Relaxed surfaces of Ca3Al2O6 (R-3)

Miller indices refer to the conventional cell with roughly a = 10.8 Å, c = 13.2 Å. A slab's termination, or an adsorbate's site, needn't be the most stable one. Unless it was free, the lattice is the bulk crystal's, which may come from another functional.

A (10-11) slab (12 Al, 18 Ca and 36 O atoms), relaxed in r2SCAN with the first 26 atoms held:
66
Lattice="7.6777 0 0 0.0515 7.6775 0 0 0 30.3747" pbc="T T F"
Al 2.048 5.689 12.926
O 1.635 3.999 13.098
Al 5.467 2.011 13.163
Al 2.078 2.3 13.214
O 0.536 6.448 13.313
Ca 5.951 5.911 13.382
O 6.19 3.568 13.514
O 3.771 2.13 13.616
O 3.61 6.045 13.636
O 5.849 0.497 13.919
O 1.329 1.922 14.733
Ca 0.051 0.051 15.187
Ca 3.89 0.051 15.187
Ca 0.077 3.89 15.187
Ca 3.916 3.89 15.187
O 6.503 5.857 15.642
O 1.983 7.283 16.455
O 4.222 1.735 16.739
O 4.061 5.65 16.758
O 1.642 4.212 16.861
Ca 1.881 1.868 16.993
O 7.296 1.332 17.062
Al 5.754 5.48 17.161
Al 2.365 5.769 17.212
O 6.197 3.781 17.277
Al 5.785 2.091 17.449
Ca 7.649 7.308 7.77
O 5.994 6.034 7.94
Ca 4.058 7.096 7.874
O 1.929 6.764 8.346
O 4.251 1.148 9.215
O 7.346 1.156 9.245
Ca 1.961 1.966 9.532
Al 5.659 5.246 9.498
O 6.013 3.582 9.636
O 1.434 4.055 9.633
O 3.975 5.681 9.578
Al 5.792 1.886 9.742
Al 2.235 5.565 9.654
O 6.251 6.004 11.005
O 2.068 6.333 11.233
Ca 4.151 7.411 11.26
Ca 7.617 3.836 11.382
Ca 0.042 0.026 11.491
O 5.775 1.529 11.48
O 1.602 1.65 11.672
Ca 0.206 4.231 18.845
O 6.185 6.088 18.751
O 2.095 6.057 18.938
Ca 3.812 0.182 19.04
Ca 7.609 0.126 19.124
O 5.705 1.703 19.131
O 1.847 1.201 19.352
O 1.93 3.653 20.347
Al 2.141 5.405 20.574
Al 5.644 1.792 20.871
Al 2.242 1.986 20.855
O 3.927 1.566 21.065
Ca 5.927 6.02 21.096
O 6.584 0.414 21.246
O 0.477 5.585 21.152
O 3.639 5.624 21.434
O 5.955 3.381 21.633
Ca 3.826 3.576 22.342
Ca 0.317 3.715 22.349
O 1.905 2.333 22.567

A (01-12) slab (12 Al, 18 Ca and 36 O atoms), relaxed in r2SCAN with the first 24 atoms held:
66
Lattice="7.6777 0 0 0 10.8214 0 0 0 26.902" pbc="T T F"
O 1.983 9.608 11.305
O 1.38 1.641 11.735
O 6.242 3.666 12.043
O 1.687 4.264 12.056
O 6.12 7.242 12.13
O 2.207 7.095 12.249
O 4.274 0.086 13.016
O 7.347 10.394 12.957
Al 2.099 5.578 13.133
Ca 1.932 0 13.289
Ca 0.129 2.705 13.451
Ca 3.968 2.705 13.451
Ca 0.129 8.116 13.451
Ca 3.968 8.116 13.451
Ca 6.003 5.411 13.613
Al 5.836 10.654 13.769
O 3.661 5.324 13.886
O 0.588 5.838 13.945
O 5.728 9.137 14.653
O 6.248 1.146 14.846
O 1.815 8.991 14.772
O 1.693 1.745 14.859
O 6.555 3.769 15.167
O 5.952 6.625 15.597
O 4.253 5.473 7.466
O 7.473 5.545 7.482
Ca 1.977 4.854 7.878
Al 5.861 5.156 8.174
Ca 0.037 7.632 8.29
Ca 4.018 7.417 8.359
O 1.985 7.199 9.237
O 5.955 3.861 9.307
O 5.923 6.602 9.315
O 1.486 3.612 9.469
O 6.898 8.995 9.759
O 5.875 1.139 10.348
O 4.16 8.438 10.417
Al 5.514 2.807 10.62
Ca 7.577 4.917 10.622
Al 5.838 7.881 10.567
Ca 0.034 0.026 10.775
Ca 3.982 0.132 10.823
Al 2.43 8.032 10.783
Al 2.13 2.991 10.94
O 3.824 2.618 11.131
Al 5.845 2.427 15.967
O 4.091 2.81 16.08
Ca 0.171 5.446 16.122
Ca 0.306 10.526 16.064
Ca 3.684 5.728 16.177
Al 5.63 8.258 16.151
Al 2.339 2.509 16.251
O 3.955 8.033 16.388
Al 2.268 8.338 16.409
O 1.776 6.72 16.689
O 1.603 3.849 17.075
O 6.535 9.243 17.256
O 1.782 9.556 17.542
O 2.219 1.394 17.606
O 6.246 1.931 17.649
Ca 4.165 2.095 18.419
Ca 0.513 2.478 18.566
Al 2.181 10.769 18.694
Ca 6.206 10.426 18.96
O 3.865 0.165 19.309
O 0.646 0.445 19.489
